Relaxed surfaces of FeRhPd6 (Fm-3m)

Miller indices refer to the conventional cell with roughly a = 7.8 Å. A slab's termination, or an adsorbate's site, needn't be the most stable one. Unless it was free, the lattice is the bulk crystal's, which may come from another functional.

A (111) slab (3 Fe, 18 Pd and 3 Rh atoms, net moment 21.2 μB), relaxed in r2SCAN with the first 8 atoms held:
24
Lattice="5.4837 0 0 -2.7418 4.749 0 0 0 25.5336" pbc="T T F"
Pd 1.371 0.792 11.647
Pd 4.113 0.792 11.647
Fe 0 3.166 11.647
Pd 2.742 3.166 11.647
Rh 0 0 13.886
Pd 2.742 0 13.886
Pd -1.371 2.375 13.886
Pd 1.371 2.375 13.886
Pd 2.742 0.013 7.157
Pd 1.382 2.368 7.157
Pd 4.101 2.368 7.157
Fe 0 0 7.327
Pd 0 1.589 9.415
Rh 2.742 1.583 9.365
Pd -1.366 3.954 9.415
Pd 1.366 3.954 9.415
Pd 0 1.58 16.111
Pd -1.374 3.959 16.111
Pd 1.374 3.959 16.111
Fe 2.742 1.583 16.227
Pd 1.387 0.801 18.348
Pd 4.097 0.801 18.348
Pd 2.742 3.147 18.348
Rh 0 3.166 18.292

A (100) slab (3 Fe, 18 Pd and 3 Rh atoms, net moment 21.1 μB), relaxed in r2SCAN with the first 8 atoms held:
24
Lattice="5.4837 0 0 0 5.4837 0 0 0 24.0339" pbc="T T F"
Pd 1.371 1.371 11.048
Pd 4.113 1.371 11.048
Pd 1.371 4.113 11.048
Pd 4.113 4.113 11.048
Rh 0 0 12.986
Pd 2.742 0 12.986
Pd 0 2.742 12.986
Fe 2.742 2.742 12.986
Pd 1.359 1.359 7.224
Pd 4.124 1.359 7.224
Pd 1.359 4.124 7.224
Pd 4.124 4.124 7.224
Fe 0 0 8.999
Pd 2.742 0 9.124
Pd 0 2.742 9.124
Rh 2.742 2.742 9.096
Pd 1.379 1.379 14.934
Pd 4.104 1.379 14.934
Pd 1.379 4.104 14.934
Pd 4.104 4.104 14.934
Fe 0 0 16.691
Rh 2.742 2.742 16.84
Pd 2.742 0 16.874
Pd 0 2.742 16.874

A (110) slab (4 Fe, 24 Pd and 4 Rh atoms, net moment 28.5 μB), relaxed in r2SCAN with the first 16 atoms held:
32
Lattice="5.4837 0 0 0 7.7551 0 0 0 23.9365" pbc="T T F"
Pd 1.371 1.939 9.912
Pd 4.113 1.939 9.912
Pd 1.371 5.816 9.912
Pd 4.113 5.816 9.912
Pd 0 0 11.283
Rh 2.742 0 11.283
Pd 0 3.878 11.283
Fe 2.742 3.878 11.283
Pd 1.371 1.939 12.654
Pd 4.113 1.939 12.654
Pd 1.371 5.816 12.654
Pd 4.113 5.816 12.654
Fe 0 0 14.025
Pd 2.742 0 14.025
Rh 0 3.878 14.025
Pd 2.742 3.878 14.025
Pd 1.336 1.875 7.243
Pd 4.147 1.875 7.243
Pd 1.336 5.88 7.243
Pd 4.147 5.88 7.243
Fe 0 0 8.442
Rh 0 3.878 8.451
Pd 2.742 0 8.553
Pd 2.742 3.878 8.555
Pd 1.386 1.967 15.47
Pd 4.098 1.967 15.47
Pd 1.386 5.788 15.47
Pd 4.098 5.788 15.47
Fe 2.742 3.878 16.517
Pd 0 0 16.595
Rh 2.742 0 16.655
Pd 0 3.878 16.723

A (331) slab (6 Fe, 36 Pd and 6 Rh atoms, net moment 42.4 μB), relaxed in r2SCAN with the first 16 atoms held:
48
Lattice="5.4837 0 0 2.7418 11.9514 0 0 0 24.1253" pbc="T T F"
Pd 2.742 5.032 10.728
Rh 5.484 5.032 10.728
Pd 4.113 11.008 10.728
Pd 6.855 11.008 10.728
Pd 2.742 1.258 11.618
Fe 5.484 1.258 11.618
Pd 4.113 7.234 11.618
Pd 6.855 7.234 11.618
Pd 1.371 3.46 12.507
Pd 4.113 3.46 12.507
Rh 2.742 9.435 12.507
Pd 5.484 9.435 12.507
Fe 2.742 5.661 13.397
Pd 5.484 5.661 13.397
Pd 4.113 11.637 13.397
Pd 6.855 11.637 13.397
Pd 1.402 2.279 7.246
Pd 4.081 2.279 7.246
Rh 2.742 8.232 7.316
Pd 5.484 8.189 7.294
Pd 5.484 4.428 8.06
Pd 4.126 10.382 8.073
Pd 6.841 10.382 8.073
Fe 2.742 4.304 8.193
Rh 2.742 0.618 8.89
Pd 4.093 6.54 8.886
Pd 6.875 6.54 8.886
Pd 5.484 0.616 8.968
Fe 5.484 8.84 9.758
Pd 1.359 2.817 9.864
Pd 4.124 2.817 9.864
Pd 2.742 8.79 9.866
Rh 2.742 1.887 14.324
Pd 5.484 1.885 14.272
Pd 4.108 7.884 14.259
Pd 6.859 7.884 14.259
Pd 2.742 10.11 15.181
Fe 5.484 10.065 15.218
Pd 1.352 4.122 15.267
Pd 4.131 4.122 15.267
Pd 2.742 6.285 15.997
Rh 5.484 6.364 16.009
Pd 1.388 0.287 16.1
Pd 4.096 0.287 16.1
Fe 5.484 2.43 16.679
Pd 4.143 8.551 16.846
Pd 6.825 8.551 16.846
Pd 2.742 2.485 16.89
